Relaxed surfaces of Li2TeCl6 (P-31m)

Miller indices refer to the conventional cell with roughly a = 6.4 Å, c = 5.9 Å. A slab's termination, or an adsorbate's site, needn't be the most stable one. Unless it was free, the lattice is the bulk crystal's, which may come from another functional.

A (20-21) slab (30 Cl, 10 Li and 5 Te atoms), relaxed in r2SCAN+rVV10 with the first 23 atoms held:
45
Lattice="6.3062 0 0 3.1531 12.733 0 0 0 28.6756" pbc="T T F"
Li 3.153 8.574 11.46
Cl 5.247 0.511 11.679
Te 6.306 5.195 11.871
Cl 7.366 9.88 12.063
Li 3.153 1.817 12.282
Cl 2.119 6.493 12.487
Cl 1.06 3.11 12.913
Cl 5.247 12.476 13.296
Cl 4.187 9.092 13.721
Li 6.306 1.036 13.927
Cl 5.247 5.706 14.145
Te 6.306 10.391 14.338
Cl 4.213 2.342 14.53
Li 3.153 7.012 14.749
Cl 8.425 11.689 14.954
Cl 7.366 8.305 15.379
Cl 2.093 4.938 15.763
Cl 1.034 1.555 16.188
Li 6.306 6.231 16.393
Cl 5.247 10.902 16.612
Te 3.153 2.853 16.805
Cl 4.213 7.537 16.997
Li 3.153 12.207 17.216
Cl 4.057 12.188 7.067
Cl 5.151 1.984 8.172
Cl 7.427 11.299 8.692
Te 9.357 12.677 9.149
Li 3.116 3.199 9.307
Cl 7.377 4.656 9.62
Cl 2.227 1.169 10.064
Cl 4.211 10.526 10.206
Cl 5.269 7.204 10.772
Li 6.282 11.752 10.864
Cl 4.179 3.882 11.285
Cl 5.28 4.166 17.391
Li 6.331 9.029 17.812
Cl 4.191 0.845 17.903
Cl 8.401 10.255 18.47
Cl 7.232 6.88 18.611
Cl 2.082 3.392 19.056
Li 6.343 4.85 19.368
Te 3.256 8.104 19.527
Cl 5.186 9.482 19.983
Cl 4.308 6.064 20.503
Cl 2.249 8.594 21.609

A (10-12) slab (30 Cl, 10 Li and 5 Te atoms), relaxed in r2SCAN+rVV10 with the first 23 atoms held:
45
Lattice="6.3062 0 0 0 12.3443 0 0 0 28.691" pbc="T T F"
Cl 4.213 5.218 11.385
Cl 5.247 11.39 11.383
Te 3.153 7.512 11.801
Cl 1.06 3.634 12.219
Cl 2.093 9.805 12.218
Li 3.153 12.073 12.649
Cl 4.187 2.01 13.074
Cl 5.272 8.181 13.073
Li 0 10.462 13.497
Cl 1.06 0.386 13.929
Cl 2.093 6.557 13.928
Te 0 2.679 14.346
Cl 5.247 4.973 14.762
Cl 4.213 11.146 14.763
Li 0 7.241 15.194
Cl 2.119 3.349 15.617
Cl 1.034 9.522 15.618
Li 3.153 5.63 16.042
Cl 5.247 1.725 16.472
Cl 4.213 7.898 16.473
Te 3.153 10.191 16.89
Cl 2.093 0.141 17.306
Cl 1.06 6.313 17.308
Cl 1.171 1.137 7.151
Cl 4.491 11.93 7.827
Cl 1.134 10.412 8.753
Te 0.102 0.394 9.096
Cl 5.341 2.752 9.342
Cl 4.215 8.54 9.578
Li 3.366 10.851 9.769
Cl 1.085 6.938 10.283
Cl 2.404 0.784 10.438
Li 0.019 4.755 10.53
Li 6.28 9.196 10.633
Li 3.169 2.971 11.311
Cl 3.951 4.527 18.042
Li 2.626 2.669 18.109
Cl 5.159 10.864 18.238
Li 0.055 0.597 18.396
Cl 2.154 9.375 18.88
Cl 0.827 2.485 19.467
Te 6.154 5.291 19.675
Cl 5.187 7.406 19.913
Cl 1.778 5.86 20.88
Cl 5.019 4.442 21.554

A (10-12) slab (30 Cl, 10 Li and 5 Te atoms), relaxed in r2SCAN+rVV10 with the first 18 atoms held:
45
Lattice="6.3062 0 0 0 12.3443 0 0 0 26.5587" pbc="T T F"
Te 0 0 10.947
Cl 5.247 2.294 11.364
Cl 4.213 8.466 11.365
Li 0 4.561 11.795
Cl 2.119 0.67 12.219
Cl 1.034 6.842 12.22
Li 3.153 2.951 12.644
Cl 4.213 5.218 13.075
Cl 5.247 11.39 13.074
Te 3.153 7.512 13.492
Cl 1.06 3.634 13.909
Cl 2.093 9.805 13.908
Li 3.153 12.073 14.34
Cl 4.187 2.01 14.765
Cl 5.272 8.181 14.763
Li 0 10.462 15.188
Cl 1.06 0.386 15.62
Cl 2.093 6.557 15.618
Cl 4.326 6.006 6.474
Cl 2.877 10.21 6.587
Cl 1.226 4.119 7.01
Li 3.136 8.095 6.961
Li 0.035 6.035 7.78
Cl 4.198 2.693 7.886
Te 3.146 4.719 8.436
Li 2.137 11.1 8.462
Cl 1.841 7.181 8.644
Cl 1.026 0.856 8.865
Cl 4.359 11.659 9.65
Cl 5.263 5.521 9.783
Cl 1.055 10.153 10.44
Cl 2.053 3.791 10.595
Te 0.001 2.681 15.98
Li 6.249 7.061 16.511
Cl 5.239 4.907 16.557
Cl 4.022 11.165 16.593
Li 3.236 1.133 17.018
Cl 2.054 3.228 17.543
Li 3.071 5.409 17.486
Cl 0.679 9.978 17.514
Te 2.899 8.937 17.71
Cl 5.241 1.763 18.113
Cl 4.863 7.503 18.42
Cl 1.732 7.08 18.877
Cl 3.18 10.073 19.707

A (2-1-12) slab (30 Cl, 10 Li and 5 Te atoms), relaxed in r2SCAN+rVV10 with the first 27 atoms held:
45
Lattice="8.5349 0 0 0 10.9227 0 0 0 27.7385" pbc="T T F"
Cl 4.473 0 11.379
Cl 4.454 3.626 11.397
Cl 4.454 7.297 11.397
Li 1.938 3.641 11.745
Te 6.205 5.461 11.745
Li 1.938 7.282 11.745
Cl 7.937 0 12.11
Cl 7.956 3.626 12.092
Cl 7.956 7.297 12.092
Cl 2.124 1.835 13.521
Cl 2.143 5.461 13.504
Cl 2.124 9.087 13.521
Te 3.875 0 13.869
Li 8.143 1.82 13.869
Li 8.143 9.102 13.869
Cl 5.627 1.835 14.217
Cl 5.608 5.461 14.234
Cl 5.627 9.087 14.217
Cl 8.348 0 15.629
Cl 8.329 3.626 15.646
Cl 8.329 7.297 15.646
Li 5.813 3.641 15.994
Te 1.546 5.461 15.994
Li 5.813 7.282 15.994
Cl 3.297 3.626 16.342
Cl 3.297 7.297 16.342
Cl 3.278 0 16.359
Cl 0.515 0 7.165
Cl 6.829 1.728 9.137
Cl 6.829 9.194 9.137
Cl 6.694 5.461 9.382
Te 8.526 0 9.49
Cl 1.893 2.067 9.786
Cl 1.893 8.856 9.786
Li 4.28 1.851 9.912
Li 4.28 9.072 9.912
Li 3.471 1.851 17.826
Li 3.471 9.072 17.826
Cl 5.858 2.067 17.952
Cl 5.858 8.856 17.952
Te 7.76 0 18.249
Cl 1.056 5.461 18.356
Cl 0.921 1.728 18.602
Cl 0.921 9.194 18.602
Cl 7.235 0 20.574

A (3-1-21) slab (36 Cl, 12 Li and 6 Te atoms), relaxed in r2SCAN+rVV10 with the first 28 atoms held:
54
Lattice="8.5349 0 0 -3.1139 11.9451 0 0 0 28.8627" pbc="T T F"
Te 3.875 3.779 11.517
Cl 1.341 4.105 11.684
Li 3.483 8.391 11.841
Cl 0.185 0.74 12.018
Cl 3.69 1.361 12.337
Cl -0.599 9.977 12.64
Cl 2.906 10.598 12.959
Li -0.392 2.947 13.136
Cl 1.75 7.233 13.292
Te -0.784 7.559 13.46
Cl 5.217 7.884 13.627
Li 1.938 0.225 13.784
Cl 4.061 4.519 13.961
Cl -0.97 5.14 14.28
Cl 6.391 1.811 14.582
Cl 1.36 2.432 14.901
Li 3.483 6.726 15.079
Cl 5.625 11.012 15.235
Te 3.091 11.338 15.403
Cl 0.557 11.663 15.57
Li 5.813 4.004 15.727
Cl -0.599 8.299 15.904
Cl 2.906 8.919 16.223
Cl 1.731 5.59 16.525
Cl 5.236 6.211 16.844
Li -1.176 10.505 17.022
Cl 4.08 2.846 17.178
Te 1.546 3.172 17.346
Cl 5.178 10.758 6.997
Cl 0.301 1.866 8.339
Cl 5.94 0.065 9.08
Cl -0.764 10.957 9.127
Cl 3.585 2.816 9.241
Te 5.303 11.527 9.196
Cl 4.639 9.083 9.9
Li 5.858 7.131 9.979
Li 3.852 0.538 10.12
Li 0.053 2.558 10.508
Cl 3.82 6.126 10.462
Cl -0.698 6.868 10.945
Cl 6.453 3.53 11.222
Cl 7.503 3.421 17.641
Cl 6.119 0.083 17.917
Cl 1.601 0.825 18.401
Li 5.368 4.393 18.354
Li 1.569 6.413 18.742
Li 4.984 11.765 18.884
Cl -2.332 9.813 18.963
Cl 1.836 4.135 19.622
Te 5.539 7.369 19.667
Cl 3.071 7.939 19.735
Cl -0.519 6.886 19.783
Cl 5.12 5.085 20.524
Cl 5.664 8.138 21.866

A (3-1-21) slab (54 Cl, 18 Li and 9 Te atoms), relaxed in r2SCAN+rVV10 with the first 27 atoms held:
81
Lattice="8.5349 0 0 -3.1139 11.9451 0 0 0 34.6912" pbc="T T F"
Cl 6.391 1.811 14.582
Cl 1.36 2.432 14.901
Li 3.483 6.726 15.079
Cl 5.625 11.012 15.235
Te 3.091 11.338 15.403
Cl 0.557 11.663 15.57
Li 5.813 4.004 15.727
Cl -0.599 8.299 15.904
Cl 2.906 8.919 16.223
Cl 1.731 5.59 16.525
Cl 5.236 6.211 16.844
Li -1.176 10.505 17.022
Cl 4.08 2.846 17.178
Te 1.546 3.172 17.346
Cl 7.546 3.498 17.513
Li 1.154 7.783 17.669
Cl 6.391 0.133 17.847
Cl 1.36 0.753 18.166
Cl 5.606 9.37 18.468
Cl 0.576 9.99 18.787
Li 5.813 2.34 18.965
Cl -0.58 6.625 19.121
Te 5.421 6.951 19.288
Cl 2.887 7.277 19.456
Li 5.029 11.563 19.612
Cl 1.731 3.912 19.79
Cl 5.236 4.533 20.109
Cl 4.533 10.522 7.051
Cl -0.353 1.67 8.268
Cl -1.391 10.769 9.115
Cl 2.198 11.791 9.077
Te 4.672 11.373 9.204
Cl 3.047 2.478 9.355
Cl 4.007 8.902 9.993
Li 0.772 2.438 10.181
Li 3.276 0.198 10.276
Cl 3.794 5.734 10.321
Li 5.42 7.289 10.92
Cl -0.874 6.861 11.031
Cl 6.123 3.277 11.144
Te 3.732 3.577 11.569
Cl 1.127 4.123 11.704
Cl 0.209 0.811 11.779
Li 3.081 8.712 12.127
Cl 3.645 1.125 12.425
Cl -0.55 9.872 12.62
Cl 2.915 10.805 12.95
Li -0.414 2.835 13.123
Cl 1.677 7.17 13.27
Cl 5.065 7.825 13.301
Te -0.785 7.549 13.448
Li 1.728 0.214 13.668
Cl 4.058 4.545 13.947
Cl -1.029 5.076 14.219
Cl 4.12 1.267 20.472
Cl 7.568 1.799 20.744
Li 1.363 6.129 21.023
Te 0.762 10.74 21.243
Cl 3.447 10.464 21.391
Cl -1.699 11.119 21.421
Li 3.505 3.509 21.568
Cl 5.597 7.484 21.741
Cl 0.528 8.417 22.071
Cl -0.554 5.219 22.266
Li 5.432 9.577 22.564
Cl 2.883 5.533 22.913
Cl 1.964 2.221 22.987
Te -0.64 2.766 23.122
Cl 5.503 3.066 23.547
Cl 0.852 11.428 23.66
Li 3.092 11 23.772
Cl 7.833 0.61 24.37
Li -0.185 6.146 24.415
Li 2.319 3.906 24.51
Cl 4.506 9.387 24.698
Cl 0.045 3.866 25.336
Te 3.84 6.915 25.487
Cl 6.315 6.498 25.614
Cl 1.368 7.52 25.576
Cl 3.444 4.674 26.423
Cl 3.979 7.767 27.64
